Relaxed point defects in SrBaLi2Sb2 (P-3m1)

Each is one defect in a periodic cell, named by the atoms that it adds and removes. Nearby atoms may have rearranged, and its site needn't be the most stable one. Unless it was free, the lattice is the bulk crystal's, which may come from another functional.

Li in place of one Sb atom (Ba8Li17Sb15Sr8, charge +3, atomic moments summing to 0.2 μB), relaxed in r2SCAN:
48
Lattice="-4.8665 -8.4289 0 -9.7329 0 0 0 0 -17.5736" pbc="T T T"
Sr -9.539 -8.303 -17.56
Sr -7.598 -4.21 -17.559
Sr -9.864 -0.258 -17.562
Li -4.895 -2.677 -16.072
Li -12.061 -7.119 -16.031
Sb -7.335 -1.427 -15.564
Sb -2.436 -1.435 -15.355
Sb -9.76 -5.606 -15.333
Li -9.714 -2.804 -15.31
Li -7.396 -7.081 -15.239
Ba -4.981 -0.082 -13.069
Ba -12.107 -4.176 -12.959
Ba -7.322 -4.058 -12.962
Ba -9.619 -0.116 -12.958
Sb -7.278 -7.013 -10.913
Sb -12.184 -7.018 -10.705
Li -9.745 -5.639 -10.651
Li -4.87 -5.619 -10.729
Sb -4.868 -2.831 -10.672
Sb -9.732 -2.812 -10.65
Li -2.458 -1.404 -10.589
Li -7.301 -1.407 -10.126
Sr -9.634 -8.354 -8.697
Sr -4.965 -8.307 -8.663
Sr -7.26 -4.37 -8.664
Sr -2.461 -4.247 -8.679
Li -9.71 -2.794 -7.088
Li -12.151 -7.027 -6.864
Li -4.86 -2.796 -6.928
Sb -7.292 -1.398 -6.805
Sb -9.729 -5.629 -6.598
Sb -2.444 -1.387 -6.631
Li -7.297 -7.02 -6.408
Sb -4.858 -5.614 -6.388
Ba -12.065 -4.13 -4.434
Ba -7.389 -4.037 -4.431
Ba -9.647 -0.171 -4.431
Ba -4.994 -0.084 -4.366
Li -4.878 -5.632 -3.254
Li -9.759 -5.658 -2.178
Sb -7.207 -6.972 -2.093
Sb -9.72 -2.803 -2.115
Li -2.487 -1.4 -2.126
Sb -12.262 -6.957 -1.793
Sb -4.855 -2.926 -1.79
Li -7.256 -1.382 -1.58
Li -4.868 -5.617 -0.839
Sr -11.88 -4.061 -0.001

Li in place of one Sb atom (Ba8Li17Sb15Sr8, charge +1, atomic moments summing to 0.3 μB), relaxed in r2SCAN:
48
Lattice="-4.8665 -8.4289 0 -9.7329 0 0 0 0 -17.5736" pbc="T T T"
Li -4.93 -2.664 -16.005
Li -7.422 -7.098 -15.772
Li -12.054 -7.125 -15.694
Li -4.79 -5.578 -15.634
Sb -9.737 -5.599 -15.459
Sb -7.34 -1.421 -15.526
Sb -2.44 -1.441 -15.471
Li -9.722 -2.805 -15.338
Ba -4.884 -0.047 -13.157
Ba -12.176 -4.241 -13.087
Ba -7.259 -4.175 -13.111
Ba -9.678 -0.012 -13.095
Sb -7.276 -7.025 -10.864
Sb -9.711 -2.823 -10.929
Sb -12.146 -7.028 -10.755
Li -9.726 -5.655 -10.776
Sb -4.849 -2.818 -10.783
Li -2.447 -1.404 -10.801
Li -7.28 -1.404 -10.585
Li -4.86 -5.631 -10.469
Sr -9.67 -8.411 -8.786
Sr -12.076 -4.167 -8.771
Sr -7.372 -4.227 -8.772
Sr -9.776 -0.076 -8.773
Li -12.156 -7.028 -7.087
Li -4.861 -2.812 -7.039
Li -7.284 -7.019 -6.86
Sb -4.871 -5.623 -6.812
Sb -7.302 -1.411 -6.739
Sb -2.44 -1.408 -6.651
Sb -9.736 -5.624 -6.648
Li -9.717 -2.807 -6.619
Ba -4.913 -0.017 -4.458
Ba -4.845 -8.346 -4.442
Ba -2.531 -4.259 -4.448
Ba -7.224 -4.221 -4.44
Li -9.751 -5.63 -2.193
Sb -9.74 -2.795 -2.244
Li -2.477 -1.382 -2.144
Sb -12.202 -6.996 -1.969
Sb -7.296 -7.005 -2.037
Li -7.303 -1.393 -2.034
Sb -4.873 -2.811 -1.944
Li -4.904 -5.606 -1.785
Sr -9.739 -8.369 -0.072
Sr -11.968 -4.105 -0.086
Sr -7.483 -4.142 -0.054
Sr -9.75 -0.18 -0.048

Li in place of one Sb atom (Ba8Li17Sb15Sr8, charge -1, atomic moments summing to 0.3 μB), relaxed in r2SCAN:
48
Lattice="-4.8665 -8.4289 0 -9.7329 0 0 0 0 -17.5736" pbc="T T T"
Li -7.411 -7.083 -16.402
Li -9.758 -2.826 -15.826
Sb -9.746 -5.643 -15.689
Sb -2.465 -1.401 -15.683
Sb -7.338 -1.42 -15.393
Li -12.096 -7.098 -15.303
Li -4.909 -2.72 -15.283
Li -4.849 -5.613 -15.203
Ba -7.442 -4.269 -13.161
Ba -0.114 -0.099 -13.161
Ba -9.577 -8.334 -13.137
Ba -12.026 -4.129 -13.137
Li -4.846 -5.609 -11.319
Sb -12.104 -7.019 -10.93
Sb -4.831 -2.762 -10.935
Li -7.284 -1.392 -10.92
Sb -7.271 -7.009 -10.698
Sb -9.686 -2.784 -10.665
Li -9.71 -5.604 -10.359
Li -2.409 -1.388 -10.363
Sr -14.443 -8.298 -8.821
Sr -2.585 -4.302 -8.814
Sr -7.106 -4.147 -8.822
Sr -4.978 -0.068 -8.773
Li -9.722 -2.806 -7.265
Li -7.301 -7.028 -7.184
Sb -9.742 -5.623 -6.838
Sb -2.443 -1.41 -6.835
Li -12.139 -7.023 -6.616
Sb -4.871 -5.622 -6.609
Li -4.849 -2.793 -6.61
Sb -7.309 -1.411 -6.588
Ba -9.624 -8.365 -4.425
Ba -7.392 -4.308 -4.433
Ba -12.078 -4.163 -4.411
Ba -0.126 -0.033 -4.435
Li -7.324 -1.417 -2.397
Sb -12.168 -7.028 -2.221
Sb -4.869 -2.812 -2.225
Li -4.91 -5.64 -1.963
Sb -9.731 -2.81 -2.002
Sb -7.311 -7.03 -1.944
Li -9.736 -5.64 -1.66
Li -2.456 -1.394 -1.671
Sr -14.422 -8.427 -0.044
Sr -2.574 -4.297 -0.008
Sr -7.207 -4.057 -0.039
Sr -5.102 -0.139 -0.042

Ba in place of one Sb atom (Ba9Li16Sb15Sr8, charge +1, atomic moments summing to 0.6 μB), relaxed in r2SCAN:
48
Lattice="-4.8665 -8.4289 0 -9.7329 0 0 0 0 -17.5736" pbc="T T T"
Ba -4.85 -5.62 -15.967
Li -4.802 -2.413 -15.801
Li -7.572 -7.201 -15.706
Li -11.774 -7.195 -15.639
Sb -7.33 -1.435 -15.502
Sb -9.686 -5.552 -15.437
Sb -2.349 -1.419 -15.447
Li -9.679 -2.792 -15.175
Ba -2.47 -4.235 -13.095
Ba -4.856 -0.029 -13.071
Ba -14.566 -8.403 -13.037
Ba -7.264 -4.194 -13.015
Sb -9.731 -2.808 -10.864
Sb -7.307 -7.029 -10.768
Li -9.758 -5.635 -10.767
Sb -12.146 -7.029 -10.679
Sb -4.86 -2.792 -10.67
Li -2.457 -1.415 -10.748
Li -4.867 -5.619 -10.629
Li -7.298 -1.398 -10.56
Sr -9.69 -8.399 -8.76
Sr -12.091 -4.175 -8.773
Sr -7.379 -4.227 -8.767
Sr -0.048 -0.058 -8.768
Li -12.171 -7.025 -7.102
Li -4.871 -2.811 -7.116
Li -7.297 -7.022 -6.91
Sb -4.881 -5.623 -6.79
Sb -7.313 -1.408 -6.702
Sb -9.748 -5.627 -6.597
Li -9.733 -2.808 -6.634
Sb -2.451 -1.41 -6.606
Ba -4.867 -8.344 -4.479
Ba -2.566 -4.276 -4.469
Ba -7.231 -4.24 -4.482
Ba -4.923 -0.031 -4.485
Sb -9.741 -2.811 -2.381
Li -9.767 -5.66 -2.292
Li -7.286 -1.391 -2.16
Li -2.499 -1.401 -2.245
Sb -7.278 -7.008 -2.015
Li -4.907 -5.632 -1.978
Sb -12.231 -6.987 -1.873
Sb -4.871 -2.872 -1.842
Sr -7.643 -4.06 -0.155
Sr -9.761 -0.376 -0.15
Sr -9.712 -8.375 -0.143
Sr -11.818 -4.027 -0.106

Ba in place of one Sb atom (Ba9Li16Sb15Sr8, charge -1), relaxed in r2SCAN:
48
Lattice="-4.8665 -8.4289 0 -9.7329 0 0 0 0 -17.5736" pbc="T T T"
Sr -2.499 -4.235 -17.524
Li -7.535 -7.149 -16.905
Sb -9.553 -5.616 -15.66
Li -9.708 -2.792 -15.612
Sb -2.344 -1.232 -15.625
Li -11.998 -7.048 -15.461
Li -4.807 -2.648 -15.4
Sb -7.281 -1.389 -15.447
Ba -5.69 -6.093 -14.649
Ba -9.634 -8.344 -13.158
Ba -12.123 -4.205 -13.169
Ba -7.563 -3.921 -12.98
Ba -9.598 -0.356 -12.98
Li -4.857 -5.62 -11.178
Sb -12.112 -7.026 -10.865
Sb -7.252 -6.997 -10.866
Sb -4.842 -2.769 -10.91
Li -7.258 -1.376 -10.602
Li -2.442 -1.391 -10.58
Li -9.727 -5.63 -10.508
Sb -9.74 -2.815 -10.54
Sr -4.812 -8.291 -8.807
Sr -2.554 -4.271 -8.818
Sr -7.135 -4.235 -8.807
Sr -4.868 -0.02 -8.779
Li -9.709 -2.803 -7.271
Li -7.286 -7.021 -6.952
Li -12.124 -7.025 -6.768
Sb -9.724 -5.619 -6.811
Sb -2.428 -1.401 -6.801
Li -4.841 -2.786 -6.703
Sb -7.29 -1.404 -6.688
Sb -4.859 -5.617 -6.635
Ba -7.364 -4.266 -4.451
Ba -0.067 -0.027 -4.455
Ba -9.652 -8.374 -4.439
Ba -12.08 -4.177 -4.419
Li -7.305 -1.406 -2.403
Sb -12.146 -7.017 -2.21
Sb -4.844 -2.798 -2.235
Sb -7.288 -7.016 -2.076
Sb -9.711 -2.801 -2.095
Li -4.882 -5.626 -1.954
Li -2.431 -1.38 -1.752
Li -9.714 -5.629 -1.693
Sr -7.227 -3.981 -0.094
Sr -5.119 -0.164 -0.094
Sr -9.511 -0.06 -0.099

Ba in place of one Sb atom (Ba9Li16Sb15Sr8, charge -3), relaxed in r2SCAN:
48
Lattice="-4.8665 -8.4289 0 -9.7329 0 0 0 0 -17.5736" pbc="T T T"
Sb -7.317 -1.445 -15.706
Sb -9.698 -5.599 -15.566
Li -11.894 -7.181 -15.543
Li -9.708 -2.809 -15.502
Li -4.847 -2.506 -15.495
Sb -2.397 -1.397 -15.543
Li -7.569 -7.19 -15.362
Ba -5.014 -5.651 -14.911
Ba -12.153 -4.206 -13.125
Ba -7.371 -4.137 -13.079
Ba -9.7 -0.079 -13.098
Ba -4.892 -0.018 -13.097
Li -4.86 -5.612 -11.006
Sb -7.297 -7.022 -10.79
Li -9.753 -5.604 -10.806
Li -2.431 -1.42 -10.797
Sb -12.142 -7.024 -10.718
Sb -9.723 -2.801 -10.74
Sb -4.853 -2.788 -10.703
Li -7.313 -1.405 -10.704
Sr -9.692 -8.402 -8.809
Sr -4.875 -8.392 -8.837
Sr -7.274 -4.238 -8.837
Sr -2.435 -4.217 -8.832
Li -12.143 -7.02 -7.017
Li -9.712 -2.8 -6.993
Li -4.851 -2.795 -7.037
Li -7.279 -7.014 -6.927
Sb -9.732 -5.603 -6.719
Sb -4.864 -5.615 -6.723
Sb -7.312 -1.407 -6.748
Sb -2.421 -1.408 -6.721
Ba -14.58 -8.404 -4.455
Ba -7.266 -4.211 -4.454
Ba -2.461 -4.23 -4.458
Ba -4.873 -0.008 -4.488
Sb -12.155 -7.03 -2.19
Sb -7.302 -7.027 -2.231
Sb -9.737 -2.814 -2.182
Sb -4.865 -2.8 -2.2
Li -9.757 -5.635 -2.086
Li -2.454 -1.413 -2.097
Li -7.305 -1.405 -1.955
Li -4.88 -5.624 -1.777
Sr -9.693 -8.421 -0.1
Sr -7.371 -4.221 -0.098
Sr -0.038 -0.054 -0.073
Sr -12.138 -4.195 -0.022

Ba in place of one Sb atom (Ba9Li16Sb15Sr8, charge -2, atomic moments summing to 0.3 μB), relaxed in r2SCAN:
48
Lattice="-4.8665 -8.4289 0 -9.7329 0 0 0 0 -17.5736" pbc="T T T"
Sb -7.321 -1.482 -15.662
Li -11.887 -7.2 -15.634
Li -9.709 -2.826 -15.556
Li -4.837 -2.48 -15.569
Sb -9.703 -5.604 -15.539
Sb -2.399 -1.453 -15.509
Li -7.547 -7.214 -15.438
Ba -4.991 -5.54 -14.976
Ba -12.094 -4.193 -13.097
Ba -7.423 -4.1 -13.063
Ba -9.675 -0.107 -13.122
Ba -4.911 -0.038 -13.099
Li -4.853 -5.609 -11.064
Sb -7.294 -7.02 -10.865
Li -2.443 -1.411 -10.753
Sb -12.135 -7.034 -10.71
Li -9.753 -5.617 -10.732
Sb -9.724 -2.795 -10.727
Sb -4.859 -2.782 -10.707
Li -7.306 -1.4 -10.537
Sr -9.67 -8.398 -8.783
Sr -4.899 -8.358 -8.815
Sr -7.254 -4.273 -8.809
Sr -2.458 -4.225 -8.81
Li -12.142 -7.025 -7.026
Li -9.712 -2.798 -7.012
Li -4.854 -2.792 -7.019
Li -7.285 -7.016 -6.819
Sb -7.309 -1.406 -6.788
Sb -9.732 -5.604 -6.731
Sb -4.867 -5.619 -6.718
Sb -2.422 -1.403 -6.723
Ba -14.563 -8.413 -4.461
Ba -7.266 -4.19 -4.464
Ba -2.458 -4.225 -4.464
Ba -4.895 -0.016 -4.488
Sb -12.158 -7.031 -2.151
Sb -7.305 -7.026 -2.224
Sb -9.742 -2.812 -2.164
Sb -4.868 -2.793 -2.185
Li -9.767 -5.63 -2.111
Li -2.452 -1.419 -2.107
Li -7.311 -1.4 -1.94
Li -4.879 -5.613 -1.824
Sr -9.668 -8.415 -0.129
Sr -7.404 -4.224 -0.139
Sr -0.045 -0.054 -0.063
Sr -12.146 -4.211 -0.031

Ba in place of one Li atom (Ba9Li15Sb16Sr8, charge +1), loosely relaxed in r2SCAN:
48
Lattice="-4.8665 -8.4289 0 -9.7329 0 0 0 0 -17.5736" pbc="T T T"
Li -12.167 -7.015 -15.864
Li -4.859 -2.816 -15.889
Li -7.281 -7.013 -15.806
Sb -4.872 -5.62 -15.621
Sb -7.318 -1.413 -15.578
Sb -2.422 -1.411 -15.562
Sb -9.736 -5.599 -15.546
Li -9.72 -2.8 -15.545
Ba -4.886 -0.023 -13.358
Ba -4.87 -8.394 -13.296
Ba -7.263 -4.224 -13.287
Ba -2.48 -4.224 -13.304
Sb -7.51 -7.142 -10.967
Sb -9.724 -2.805 -10.979
Sb -11.959 -7.133 -10.938
Li -9.759 -5.605 -10.95
Sb -4.855 -2.574 -10.928
Li -7.312 -1.405 -10.918
Li -2.433 -1.423 -10.928
Ba -4.909 -5.628 -10.104
Sr -9.73 -8.419 -8.804
Sr -11.889 -4.053 -8.688
Sr -7.603 -4.058 -8.664
Sr -9.749 -0.335 -8.664
Li -12.16 -7.017 -6.914
Li -7.291 -7.022 -6.862
Li -4.857 -2.808 -6.932
Sb -4.873 -5.621 -6.746
Sb -9.737 -5.616 -6.609
Sb -7.304 -1.405 -6.621
Sb -2.435 -1.409 -6.607
Li -9.724 -2.806 -6.185
Ba -4.886 -0.012 -4.351
Ba -4.833 -8.3 -4.314
Ba -2.552 -4.282 -4.306
Ba -7.17 -4.247 -4.313
Sb -9.73 -2.806 -2.219
Sb -12.161 -7.019 -1.992
Sb -7.29 -7.017 -2.028
Li -9.741 -5.628 -2.009
Sb -4.862 -2.81 -1.996
Li -2.45 -1.402 -1.981
Li -7.3 -1.402 -1.935
Li -4.873 -5.619 -1.587
Sr -9.717 -8.413 -0.032
Sr -12.078 -4.167 -0.033
Sr -7.386 -4.182 -0.029
Sr -9.744 -0.085 -0.028

Ba in place of one Li atom (Ba9Li15Sb16Sr8, charge +2, atomic moments summing to 0.5 μB), loosely relaxed in r2SCAN:
48
Lattice="-4.8665 -8.4289 0 -9.7329 0 0 0 0 -17.5736" pbc="T T T"
Li -12.185 -7.01 -15.99
Li -4.863 -2.83 -15.991
Li -7.28 -7.013 -15.78
Sb -4.875 -5.621 -15.589
Li -9.733 -2.805 -15.614
Sb -7.328 -1.421 -15.617
Sb -2.428 -1.412 -15.552
Sb -9.737 -5.606 -15.541
Ba -4.962 -0.032 -13.455
Ba -7.299 -4.192 -13.369
Ba -9.71 0 -13.358
Ba -2.445 -4.225 -13.341
Sb -7.617 -7.236 -10.982
Sb -9.646 -2.786 -10.964
Sb -11.906 -7.076 -10.867
Li -9.723 -5.536 -10.93
Sb -4.755 -2.513 -10.883
Li -2.315 -1.461 -10.916
Li -7.272 -1.391 -10.805
Ba -5 -5.65 -10.341
Sr -9.737 -8.416 -8.665
Sr -11.892 -4.06 -8.665
Sr -7.633 -4.064 -8.553
Sr -9.764 -0.339 -8.584
Li -12.18 -7.002 -6.927
Sb -4.901 -5.629 -6.887
Li -4.853 -2.822 -6.924
Li -7.302 -7.029 -6.74
Sb -9.754 -5.618 -6.558
Sb -7.301 -1.4 -6.615
Sb -2.441 -1.419 -6.564
Li -9.739 -2.807 -6.085
Ba -4.821 -8.293 -4.288
Ba -2.569 -4.291 -4.293
Ba -7.161 -4.24 -4.287
Ba -4.898 -0.022 -4.314
Sb -9.728 -2.804 -2.253
Sb -7.283 -7.012 -2.06
Li -9.741 -5.623 -2.066
Li -2.445 -1.403 -2.056
Sb -4.857 -2.812 -1.953
Sb -12.162 -7.014 -1.949
Li -7.3 -1.402 -1.867
Li -4.867 -5.616 -1.551
Sr -9.68 -8.396 -0.055
Sr -12.059 -4.152 -0.059
Sr -7.4 -4.214 -0.058
Sr -0.049 -0.085 -0.058

Sr in place of one Sb atom (Ba8Li16Sb15Sr9, charge +5), loosely relaxed in r2SCAN:
48
Lattice="-4.8665 -8.4289 0 -9.7329 0 0 0 0 -17.5736" pbc="T T T"
Li -4.874 -2.439 -15.8
Li -11.842 -7.223 -15.678
Li -7.577 -7.187 -15.453
Sb -9.72 -5.55 -15.404
Sb -7.363 -1.447 -15.371
Sb -2.365 -1.432 -15.425
Li -9.709 -2.805 -15.132
Ba -4.863 -0.026 -12.936
Ba -12.027 -4.126 -12.832
Ba -7.377 -4.138 -12.835
Ba -9.716 -0.125 -12.83
Sb -12.175 -7.014 -10.781
Sb -4.857 -2.83 -10.753
Sb -7.278 -7.014 -10.749
Li -4.872 -5.625 -10.74
Sb -9.725 -2.808 -10.55
Li -9.726 -5.628 -10.358
Li -7.297 -1.408 -10.378
Li -2.437 -1.398 -10.286
Sr -9.757 -8.425 -8.721
Sr -4.84 -8.296 -8.675
Sr -7.188 -4.268 -8.675
Sr -2.541 -4.297 -8.682
Li -9.729 -2.806 -7.238
Li -7.308 -7.028 -6.859
Li -12.152 -7.028 -6.756
Li -4.864 -2.793 -6.833
Sb -2.454 -1.399 -6.769
Sb -9.744 -5.636 -6.728
Sb -7.29 -1.395 -6.681
Sb -4.862 -5.614 -6.402
Ba -9.785 -0.139 -4.552
Ba -7.436 -4.17 -4.549
Ba -12.071 -4.127 -4.533
Ba -4.874 -0.014 -4.495
Li -4.862 -5.621 -3.198
Sb -9.748 -2.814 -2.303
Li -9.76 -5.676 -2.232
Li -7.254 -1.374 -2.237
Li -2.506 -1.385 -2.144
Sb -7.228 -6.979 -2.014
Sb -12.258 -6.974 -1.828
Sb -4.874 -2.907 -1.794
Sr -4.959 -5.677 -0.198
Sr -9.649 -8.342 -0.099
Sr -11.736 -3.985 -0.071
Sr -7.764 -3.937 -0.069
Sr -9.7 -0.538 -0.065

Sr in place of one Sb atom (Ba8Li16Sb15Sr9, charge -1, atomic moments summing to 0.5 μB), relaxed in r2SCAN:
48
Lattice="-4.8665 -8.4289 0 -9.7329 0 0 0 0 -17.5736" pbc="T T T"
Sr -2.507 -4.243 -17.533
Li -7.543 -7.149 -16.964
Sb -9.541 -5.637 -15.67
Sb -2.355 -1.212 -15.651
Li -9.718 -2.797 -15.577
Li -12.008 -7.045 -15.38
Sb -7.293 -1.389 -15.448
Li -4.815 -2.671 -15.324
Sr -5.631 -6.077 -14.863
Ba -12.066 -4.169 -13.15
Ba -9.611 -8.342 -13.123
Ba -7.569 -3.957 -12.961
Ba -9.643 -0.354 -12.963
Li -4.823 -5.601 -11.321
Sb -7.235 -6.986 -10.893
Sb -4.834 -2.746 -10.857
Sb -12.089 -7.031 -10.833
Li -7.25 -1.371 -10.553
Sb -9.708 -2.796 -10.481
Li -9.71 -5.627 -10.384
Li -2.431 -1.376 -10.42
Sr -4.783 -8.258 -8.791
Sr -2.567 -4.285 -8.807
Sr -7.099 -4.228 -8.791
Sr -4.884 -0.021 -8.749
Li -9.701 -2.795 -7.307
Li -7.285 -7.021 -6.941
Sb -9.717 -5.616 -6.826
Sb -2.427 -1.396 -6.814
Li -12.117 -7.022 -6.745
Li -4.839 -2.778 -6.701
Sb -4.855 -5.614 -6.614
Sb -7.292 -1.401 -6.648
Ba -9.662 -8.379 -4.459
Ba -7.361 -4.275 -4.472
Ba -0.072 -0.02 -4.472
Ba -12.088 -4.18 -4.437
Li -7.307 -1.407 -2.472
Sb -12.161 -7.016 -2.2
Sb -4.852 -2.814 -2.225
Sb -7.316 -7.036 -2.135
Sb -9.733 -2.811 -2.117
Li -4.914 -5.644 -1.889
Li -2.459 -1.381 -1.786
Li -9.726 -5.651 -1.732
Sr -7.261 -3.982 -0.131
Sr -5.137 -0.173 -0.084
Sr -9.53 -0.085 -0.14

Sr in place of one Sb atom (Ba8Li16Sb15Sr9, charge -3), relaxed in r2SCAN:
48
Lattice="-4.8665 -8.4289 0 -9.7329 0 0 0 0 -17.5736" pbc="T T T"
Sr -2.589 -4.283 -17.454
Li -7.524 -7.137 -16.958
Sb -9.533 -5.648 -15.703
Sb -2.361 -1.197 -15.664
Li -9.731 -2.808 -15.58
Sb -7.305 -1.409 -15.451
Li -11.988 -7.081 -15.393
Li -4.829 -2.64 -15.293
Sr -5.529 -6.021 -14.909
Ba -9.673 -8.346 -13.113
Ba -12.052 -4.172 -13.148
Ba -7.568 -4.003 -13.02
Ba -9.666 -0.321 -13.02
Li -4.841 -5.598 -11.334
Sb -12.105 -7.03 -10.786
Sb -7.251 -6.993 -10.843
Sb -4.843 -2.746 -10.832
Li -7.27 -1.378 -10.624
Sb -9.705 -2.795 -10.52
Li -2.436 -1.381 -10.533
Li -9.719 -5.621 -10.427
Sr -4.79 -8.287 -8.803
Sr -2.564 -4.267 -8.825
Sr -7.115 -4.208 -8.802
Sr -4.886 -0.036 -8.754
Li -9.699 -2.799 -7.251
Li -7.292 -7.022 -6.948
Li -12.118 -7.029 -6.767
Sb -9.725 -5.62 -6.831
Sb -2.435 -1.396 -6.799
Li -4.844 -2.776 -6.68
Sb -4.855 -5.613 -6.64
Sb -7.306 -1.411 -6.634
Ba -4.931 -8.419 -4.455
Ba -9.654 -8.375 -4.423
Ba -7.336 -4.29 -4.45
Ba -12.086 -4.188 -4.398
Li -7.305 -1.408 -2.512
Sb -4.843 -2.815 -2.258
Sb -12.151 -7.013 -2.226
Sb -7.279 -7.015 -2.127
Sb -9.717 -2.806 -2.118
Li -4.907 -5.643 -1.822
Li -9.72 -5.633 -1.658
Li -2.435 -1.388 -1.748
Sr -7.231 -3.964 -0.112
Sr -5.146 -0.192 -0.079
Sr -9.504 -0.073 -0.112

Sr in place of one Sb atom (Ba8Li16Sb15Sr9, charge +4, atomic moments summing to 0.2 μB), loosely relaxed in r2SCAN:
48
Lattice="-4.8665 -8.4289 0 -9.7329 0 0 0 0 -17.5736" pbc="T T T"
Li -4.872 -2.573 -15.748
Li -11.966 -7.15 -15.618
Li -7.445 -7.113 -15.462
Sb -9.725 -5.574 -15.373
Sb -7.339 -1.432 -15.361
Sb -2.386 -1.426 -15.4
Li -9.706 -2.805 -15.09
Ba -4.851 -0.021 -12.989
Ba -7.335 -4.167 -12.907
Ba -12.075 -4.149 -12.9
Ba -9.723 -0.083 -12.897
Sb -12.176 -7.015 -10.778
Sb -7.28 -7.015 -10.748
Li -4.878 -5.624 -10.711
Sb -4.861 -2.828 -10.746
Sb -9.725 -2.809 -10.632
Li -9.73 -5.625 -10.426
Li -7.305 -1.411 -10.443
Li -2.437 -1.403 -10.332
Sr -9.761 -8.421 -8.727
Sr -4.84 -8.322 -8.693
Sr -7.216 -4.256 -8.695
Sr -2.517 -4.287 -8.696
Li -9.729 -2.806 -7.218
Li -7.307 -7.027 -6.869
Li -4.864 -2.794 -6.851
Li -12.155 -7.028 -6.759
Sb -2.451 -1.401 -6.78
Sb -9.746 -5.635 -6.726
Sb -7.295 -1.397 -6.683
Sb -4.864 -5.614 -6.42
Ba -7.439 -4.176 -4.516
Ba -12.069 -4.121 -4.518
Ba -9.799 -0.14 -4.516
Ba -4.864 -0.012 -4.462
Li -4.863 -5.621 -3.211
Sb -9.739 -2.81 -2.251
Li -9.749 -5.683 -2.188
Li -7.249 -1.374 -2.195
Li -2.509 -1.371 -2.093
Sb -7.241 -6.986 -2.021
Sb -12.235 -6.979 -1.884
Sb -4.863 -2.889 -1.848
Sr -4.938 -5.669 -0.23
Sr -9.681 -8.358 -0.024
Sr -11.759 -4.001 -0.026
Sr -7.731 -3.962 -0.014
Sr -9.702 -0.502 -0.012

Sr in place of one Sb atom (Ba8Li16Sb15Sr9, charge -2, atomic moments summing to 0.3 μB), relaxed in r2SCAN:
48
Lattice="-4.8665 -8.4289 0 -9.7329 0 0 0 0 -17.5736" pbc="T T T"
Sr -2.585 -4.28 -17.486
Li -7.539 -7.149 -16.958
Sb -9.535 -5.637 -15.701
Sb -2.353 -1.204 -15.667
Li -9.717 -2.801 -15.529
Li -12.005 -7.055 -15.409
Sb -7.288 -1.393 -15.429
Li -4.819 -2.659 -15.332
Sr -5.494 -5.995 -14.978
Ba -9.645 -8.339 -13.152
Ba -12.022 -4.146 -13.156
Ba -7.574 -4 -12.981
Ba -9.673 -0.34 -12.988
Li -4.844 -5.605 -11.341
Sb -12.104 -7.031 -10.795
Sb -7.255 -6.994 -10.835
Sb -4.844 -2.748 -10.841
Li -7.265 -1.375 -10.606
Sb -9.708 -2.795 -10.473
Li -2.435 -1.384 -10.496
Li -9.721 -5.623 -10.393
Sr -4.789 -8.271 -8.792
Sr -2.574 -4.273 -8.808
Sr -7.102 -4.216 -8.79
Sr -4.89 -0.037 -8.753
Li -9.702 -2.798 -7.267
Li -7.291 -7.022 -6.989
Li -12.122 -7.023 -6.758
Sb -9.723 -5.618 -6.826
Sb -2.429 -1.399 -6.8
Li -4.84 -2.782 -6.66
Sb -4.861 -5.616 -6.619
Sb -7.297 -1.405 -6.626
Ba -9.657 -8.37 -4.426
Ba -7.353 -4.282 -4.439
Ba -12.083 -4.185 -4.394
Ba -0.068 -0.009 -4.442
Li -7.305 -1.408 -2.496
Sb -4.849 -2.814 -2.276
Sb -12.151 -7.019 -2.248
Sb -7.311 -7.037 -2.132
Sb -9.719 -2.808 -2.129
Li -4.916 -5.651 -1.863
Li -2.442 -1.396 -1.754
Li -9.728 -5.635 -1.664
Sr -7.249 -3.944 -0.124
Sr -5.151 -0.196 -0.089
Sr -9.496 -0.101 -0.129
